Relaxed surfaces of LaCsTe2 (C2/m)

Miller indices refer to the conventional cell with roughly a = 21.1 Å, b = 4.7 Å, c = 10.6 Å, beta = 101.8°. A slab's termination, or an adsorbate's site, needn't be the most stable one. Unless it was free, the lattice is the bulk crystal's, which may come from another functional.

A (11-2) slab (9 Cs, 9 La and 18 Te atoms), relaxed in r2SCAN+rVV10:
36
Lattice="10.7479 0 0 3.8911 13.5702 0 0 0 24.2873" pbc="T T F"
Cs 8.73 4.603 8.168
Te 9.54 8.429 8.204
Cs 2.042 6.765 8.27
Cs 5.953 8.807 8.426
Te 13.396 10.667 8.369
Te 7.07 12.555 8.593
Te 7.46 0.899 8.896
Te 1.222 2.847 8.932
Te 5.191 4.916 8.942
La 10.3 11.301 8.868
La 3.888 13.427 8.967
La 4.312 1.908 9.067
Cs 9.759 7.664 11.873
Te 10.472 11.388 11.983
La 1.026 2.957 12.144
Te 8.552 3.947 12.085
La 5.368 5.104 12.076
Cs 2.972 9.742 12.144
Te 14.445 13.556 12.076
La 7.432 0.809 12.211
Te 4.248 1.966 12.202
Te 2.246 5.927 12.211
Te 6.219 8.095 12.305
Cs 6.933 11.819 12.415
La 8.488 4.005 15.22
Te 7.609 0.998 15.345
La 2.055 6.057 15.32
Te 11.578 3.066 15.355
Te 5.34 5.014 15.391
La 6.391 8.182 15.419
Te 9.621 6.928 15.694
Te 3.296 8.816 15.918
Cs 10.738 10.676 15.861
Cs 3.902 12.718 16.017
Cs 4.07 1.31 16.119
Te 7.151 11.055 16.083

A (100) slab (6 Cs, 6 La and 12 Te atoms), relaxed in r2SCAN+rVV10:
24
Lattice="4.6965 0 0 0 10.5386 0 0 0 33.827" pbc="T T F"
Te 2.348 2.598 7.938
Cs 0 5.752 8.076
La 0 0.526 8.482
Te 2.348 8.801 8.558
Te 0 0.492 11.599
Cs 2.348 3.589 11.589
La 2.348 8.775 11.808
Te 0 6.601 11.97
Cs 0 1.371 15.136
Te 2.348 4.384 15.178
La 0 6.486 15.25
Te 2.348 8.799 15.19
Te 0 0.529 18.649
Te 0 6.652 18.637
La 2.348 8.965 18.577
Cs 2.348 3.542 18.691
Te 2.348 8.85 21.857
La 0 6.676 22.019
Cs 0 1.323 22.238
Te 2.348 4.42 22.228
La 2.348 4.386 25.345
Te 0 6.65 25.269
Cs 2.348 9.699 25.751
Te 0 2.314 25.889

A (001) slab (12 Cs, 12 La and 24 Te atoms), relaxed in r2SCAN+rVV10:
48
Lattice="9.393 0 0 2.3482 10.4882 0 0 0 37.1176" pbc="T T F"
Cs 9.396 0.662 8.409
Te 2.348 7.962 9.743
Te 7.038 8.24 9.689
Cs 2.419 4.468 9.846
Cs 7.02 4.656 9.821
Te 2.324 1.18 11.305
Te 7.06 1.245 11.266
La 9.36 8.491 11.745
La 4.726 8.467 11.762
Te 4.705 5.185 12.692
Te 9.394 5.193 12.674
La 4.7 1.847 13.375
La 9.385 1.841 13.409
Te 2.341 9.053 14.047
Te 7.05 9.054 14.062
La 2.345 5.809 14.921
La 7.053 5.796 14.932
Te 2.363 2.601 15.457
Te 7.029 2.591 15.471
Te 9.397 6.138 17.005
Te 4.698 6.154 16.994
Cs 9.396 9.738 17.089
Cs 4.689 9.75 17.082
Cs 4.688 2.839 18.564
Cs 9.401 2.814 18.553
Cs 2.356 6.391 20.035
Cs 7.041 6.403 20.028
Te 2.347 9.988 20.123
Te 7.04 10.004 20.112
Te 7.061 3.063 21.646
Te 2.334 3.052 21.661
La 4.699 10.332 22.196
La 9.385 10.345 22.186
Te 4.704 7.089 23.071
Te 9.388 7.088 23.055
La 4.704 3.812 23.708
La 9.389 3.806 23.743
Te 4.696 0.46 24.444
Te 9.384 0.468 24.425
La 2.319 7.674 25.356
La 7.078 7.651 25.373
Te 2.372 4.473 25.812
Te 7.03 4.408 25.851
Cs 7.069 0.997 27.297
Cs 2.277 1.185 27.271
Te 9.4 7.901 27.428
Te 4.697 8.179 27.374
Cs 4.693 4.991 28.708

A (31-2) slab (12 Cs, 12 La and 24 Te atoms), relaxed in r2SCAN+rVV10 with the first 16 atoms held:
48
Lattice="12.6345 0 0 -5.8329 12.3705 0 0 0 28.9204" pbc="T T F"
Te 0.647 8.5 12.327
Cs -0.874 4.98 12.462
La 2.252 11.196 12.663
Te 9.884 1.589 12.798
Te 5.369 0.538 13.724
La 7.169 3.301 13.859
Cs -2.34 9.516 14.06
Te 8.773 5.996 14.195
Te -5.106 11.9 14.726
La 2.619 2.126 14.895
Cs 6.019 8.311 14.895
Te 4.51 4.723 15.064
Te 3.266 10.627 15.595
Cs 1.744 7.107 15.73
La 10.703 0.951 15.931
Te -0.132 3.715 16.065
Cs 1.066 4.1 7.976
Te 2.344 7.925 7.986
Te 11.832 0.381 8.475
La 3.868 10.496 8.67
Te -1.723 6.248 8.994
Cs 9.14 2.893 9.055
La -0.35 8.919 9.45
Te 1.247 11.909 9.563
Te -3.016 10.796 10.426
Cs 7.776 7.298 10.567
La 4.53 1.078 10.808
Te 6.114 3.776 10.901
Cs 3.389 6.206 11.345
Te 4.92 9.753 11.484
La -5.743 12.339 11.486
Te 1.907 2.624 11.734
Te 7.952 2.676 17.031
La 9.644 5.5 17.244
Te -1.307 8.184 17.404
Cs 0.284 11.653 17.452
Te 3.394 1.725 18.008
La 5.237 4.367 18.004
Te 7.045 6.858 18.411
Cs -3.965 10.532 18.573
Te 11.622 0.496 18.949
La 0.673 3.135 18.987
Te 2.632 5.76 19.307
Cs 4.29 9.347 19.341
La 0.088 7.47 20.052
Te -1.712 4.829 20.214
Cs 8.579 1.527 20.772
Te 0.965 10.228 20.865

A (112) slab (12 Cs, 12 La and 24 Te atoms), relaxed in r2SCAN+rVV10:
48
Lattice="10.7479 0 0 -0.2133 14.1154 0 0 0 29.6596" pbc="T T F"
Te 5.19 14.069 8.249
Cs 5.375 10.034 8.401
Te 5.735 6.131 8.837
La 5.819 2.878 8.899
Te 8.808 3.052 9.505
Cs 8.661 13.225 9.452
La 8.694 6.156 10.046
Te 8.816 9.377 10.146
Te 1.202 6.249 10.66
Cs 1.3 2.072 10.752
La 1.055 9.358 11.334
Te 1.044 12.452 11.337
Te 4.614 2.974 11.746
La 4.31 6.105 11.789
Cs 4.558 13.258 11.824
Te 4.343 9.388 12.107
Te 7.43 6.186 12.88
La 7.562 9.366 13.136
Cs 7.9 2.26 13.167
Te 7.834 12.532 13.506
Cs 0.005 5.321 14.282
Te 0.076 9.289 14.268
La 0.202 12.612 14.358
Te 0.335 1.567 14.763
Te 3.444 6.086 14.896
La 3.363 9.156 15.301
Cs 3.774 2.331 15.378
Te 3.489 12.479 15.392
Te 6.479 9.236 16.154
Cs 6.627 5.392 16.493
La 6.751 12.402 16.524
Te 7.096 1.467 16.779
Te 9.97 12.38 17.553
Cs 9.755 8.51 17.836
La 10.216 1.548 17.871
Te 9.912 4.679 17.914
Te 2.521 9.316 18.323
La 2.51 12.41 18.326
Cs 2.478 5.58 18.908
Te 2.576 1.403 18.999
Te 5.497 12.391 19.513
La 5.832 1.496 19.614
Te 5.719 4.601 20.155
Cs 5.652 8.543 20.208
Te 8.791 1.521 20.822
La 8.707 4.774 20.76
Cs 8.938 11.734 21.258
Te 9.123 7.699 21.41

A (11-3) slab (24 Cs, 24 La and 48 Te atoms), relaxed in r2SCAN+rVV10 with the first 42 atoms held:
96
Lattice="17.5947 0 0 -6.0074 20.6392 0 0 0 27.6316" pbc="T T F"
Te 14.632 6.849 11.789
Te 11.629 17.169 11.789
La 11.49 6.83 12.069
Te 11.463 10.077 12.076
La 8.487 17.15 12.069
Te 8.459 20.397 12.076
Te 11.336 3.461 12.306
Te 8.332 13.781 12.306
La 11.282 0.078 12.409
La 8.279 10.398 12.409
Te 8.225 7.014 12.512
Te 5.221 17.334 12.512
Te 8.099 0.398 12.743
La 8.071 3.645 12.75
Te 5.095 10.718 12.743
La 5.067 13.965 12.75
Te 4.929 3.626 13.03
Te 1.925 13.946 13.03
Cs 4.488 7.155 13.586
Cs 1.485 17.475 13.586
Cs 4.366 0.091 13.816
Cs 1.362 10.41 13.816
Cs 1.239 3.346 14.045
Cs -1.765 13.666 14.045
Te 0.799 6.875 14.602
Te -2.205 17.195 14.602
La 15.251 6.856 14.882
Te -2.371 10.103 14.889
La 12.248 17.176 14.882
Te -5.375 20.422 14.889
Te 15.097 3.487 15.119
Te 12.093 13.807 15.119
La 15.043 0.104 15.222
La 12.04 10.423 15.222
Te 11.986 7.04 15.325
Te 8.982 17.36 15.325
Te 11.859 0.424 15.555
La 11.832 3.671 15.563
Te 8.856 10.744 15.555
La 8.828 13.991 15.563
Te 8.69 3.652 15.843
Te 5.686 13.972 15.843
Cs 8.319 20.438 8.308
Cs 11.012 3.368 8.425
Cs 8.101 13.495 8.373
Te 10.738 6.89 9.027
Te 7.739 17.033 8.98
Te 4.67 20.339 9.206
Te 7.585 10.009 9.289
Te 7.474 3.463 9.47
La 7.686 6.819 9.461
Te 4.492 13.786 9.478
La 4.637 17.087 9.476
Te 4.469 7.002 9.624
Te 1.482 17.358 9.588
La 7.468 0.014 9.753
Te 4.413 0.405 9.801
La 4.432 10.274 9.758
Te 1.362 10.71 9.788
Te 1.135 3.497 10.122
La 4.197 3.597 10.054
La 1.194 13.879 10.059
Te -1.842 13.816 10.218
Cs -2.562 10.21 10.297
Cs 0.694 7.08 10.604
Cs -2.285 17.39 10.58
Cs -5.218 20.634 10.992
Cs 12.098 13.62 11.158
Cs 15.131 3.357 11.28
Cs 8.191 7.144 16.351
Cs 5.217 17.521 16.474
Cs 4.938 10.506 16.64
Cs 5.033 3.422 17.028
Cs 2.004 13.751 17.052
Cs 8.29 0.292 17.334
Te 1.561 17.325 17.414
Te 4.593 7.004 17.51
La 1.53 6.904 17.578
La -1.475 17.262 17.573
Te 1.314 10.096 17.831
Te -1.642 20.431 17.843
La 1.296 0.227 17.874
La -1.741 10.488 17.878
Te 1.258 3.499 18.008
Te -1.762 13.782 18.044
La 15.636 3.682 18.171
Te -1.747 7.039 18.161
La 12.677 14.053 18.156
Te -4.772 17.355 18.154
Te 15.737 0.493 18.343
Te 12.645 10.801 18.425
Te 12.584 3.611 18.605
Te 9.576 14.107 18.651
Cs 12.31 7.134 19.206
Cs 8.996 10.702 19.324
Cs 9.214 17.645 19.258

A (11-3) slab (12 Cs, 12 La and 24 Te atoms), relaxed in r2SCAN+rVV10 with the first 21 atoms held:
48
Lattice="10.7479 0 0 4.9172 16.8937 0 0 0 27.4022" pbc="T T F"
Te 8.261 15.964 11.789
La 7.401 12.942 12.069
Te 4.276 13.822 12.076
Te 10.593 11.852 12.306
La 13.826 10.855 12.409
Te 6.312 9.858 12.512
Te 12.629 7.887 12.743
La 9.504 8.768 12.75
Te 8.644 5.746 13.03
Cs 5.132 6.309 13.586
Cs 11.881 4.217 13.816
Cs 7.881 2.125 14.045
Te 4.37 2.688 14.602
Te 0.385 0.547 14.889
La 8.427 16.56 14.882
Te 11.619 15.47 15.119
La 14.852 14.473 15.222
Te 7.338 13.476 15.325
Te 13.655 11.506 15.555
La 10.53 12.386 15.563
Te 9.67 9.364 15.843
Cs 4.154 13.719 8.336
Cs 10.686 11.48 8.428
Te 7.249 12.191 8.961
Te 3.283 10.147 9.195
Te 9.506 8.141 9.452
La 6.376 9.222 9.484
Te 5.248 6.259 9.583
Te 11.593 4.344 9.78
La 2.09 7.162 9.763
Te 7.703 2.065 10.08
La 8.481 5.024 10.059
Cs 4.157 2.668 10.626
Cs 10.965 0.756 11.024
Cs 11.763 15.483 11.317
Cs 6.141 9.925 16.523
Cs 8.848 5.793 17.071
Te 5.27 6.351 17.379
Cs 12.762 8.057 17.441
La 4.516 3.404 17.578
Te 1.411 4.13 17.824
La 10.902 1.295 17.883
Te 7.737 2.171 18.002
Te 3.492 0.276 18.135
La 11.575 16.033 18.18
Te 14.68 15.224 18.335
Te 10.734 13.092 18.59
Cs 7.224 13.778 19.265

A (201) slab (12 Cs, 12 La and 24 Te atoms), relaxed in r2SCAN+rVV10 with the first 18 atoms held:
48
Lattice="9.393 0 0 2.3482 16.1429 0 0 0 29.8534" pbc="T T F"
Te 2.348 9.981 12.705
Te 7.045 9.981 12.705
La 2.348 4.117 12.878
La 7.045 4.117 12.878
Cs 2.348 15.836 13.755
Cs 7.045 15.836 13.755
Te 4.696 6.01 14.218
Te 9.393 6.01 14.218
Cs 4.696 12.156 14.927
Cs 9.393 12.156 14.927
Te 2.348 2.16 15.636
Te 7.045 2.16 15.636
Cs 2.348 8.477 16.098
Cs 7.045 8.477 16.098
La 4.696 4.053 16.975
La 9.393 4.053 16.975
Te 2.348 14.332 17.148
Te 7.045 14.332 17.148
Cs 9.394 6.771 7.532
Te 4.697 10.127 8.975
Te 9.394 10.108 9.022
Cs 2.361 0.818 9.349
Cs 7.032 0.822 9.348
La 2.365 11.854 10.301
La 7.03 11.853 10.301
Te 2.315 6.191 10.393
Te 7.078 6.191 10.393
Te 4.698 13.844 11.29
Te 9.394 13.832 11.26
Te 9.394 2.545 11.449
La 4.697 8.02 11.409
Te 4.695 2.549 11.468
La 9.394 8.033 11.582
La 2.348 0.137 18.271
La 7.044 0.15 18.444
Te 2.347 5.625 18.404
Te 7.046 5.621 18.385
Te 4.696 10.481 18.593
Te 9.391 10.469 18.563
Te 4.663 1.979 19.461
Te 9.426 1.979 19.46
La 2.332 12.459 19.552
La 7.06 12.46 19.552
Cs 4.709 7.348 20.506
Cs 9.38 7.352 20.504
Te 4.695 14.205 20.831
Te 9.392 14.185 20.878
Cs 2.347 1.399 22.322

A (31-2) slab (12 Cs, 12 La and 24 Te atoms), relaxed in r2SCAN+rVV10 with the first 20 atoms held:
48
Lattice="12.6345 0 0 -5.8329 12.3705 0 0 0 28.5245" pbc="T T F"
Cs -2.34 9.516 11.793
Te 8.773 5.996 11.928
Te -5.106 11.9 12.459
La 2.619 2.126 12.628
Cs 6.019 8.311 12.628
Te 4.51 4.723 12.798
Te 3.266 10.627 13.328
Cs 1.744 7.107 13.463
La 10.703 0.951 13.664
Te -0.132 3.715 13.799
Te 7.988 2.664 14.726
La 9.787 5.427 14.86
Cs 0.279 11.643 15.061
Te -1.243 8.123 15.196
Te 3.346 1.656 15.727
La 5.237 4.253 15.896
Cs -3.996 10.438 15.896
Te 7.129 6.849 16.065
Te 11.718 0.382 16.596
Cs 4.363 9.233 16.731
Te -3.346 11.062 8.149
Cs 7.926 7.429 8.271
Te 6.289 3.559 8.486
La 4.285 1.162 8.665
Cs 3.522 6.148 9.125
Te 5.005 9.729 9.143
La 6.742 12.295 9.495
Te 1.778 2.671 9.564
Te 0.712 8.462 10.016
Cs -0.947 4.988 10.073
La 2.394 10.956 10.438
Te 9.837 1.519 10.535
Te 5.366 0.512 11.504
La 7.182 3.284 11.517
La 0.674 3.095 17.008
Te 2.49 5.867 17.02
Te -1.981 4.86 17.989
La -0.371 7.793 18.087
Cs 8.803 1.39 18.451
Te 1.311 10.288 18.508
Te 6.078 3.708 18.96
La 7.916 6.454 19.03
Cs 4.334 0.23 19.4
Te -2.982 9.02 19.382
La 3.571 5.217 19.86
Te 1.567 2.82 20.038
Cs 6.731 11.32 20.253
Te 5.369 7.687 20.375
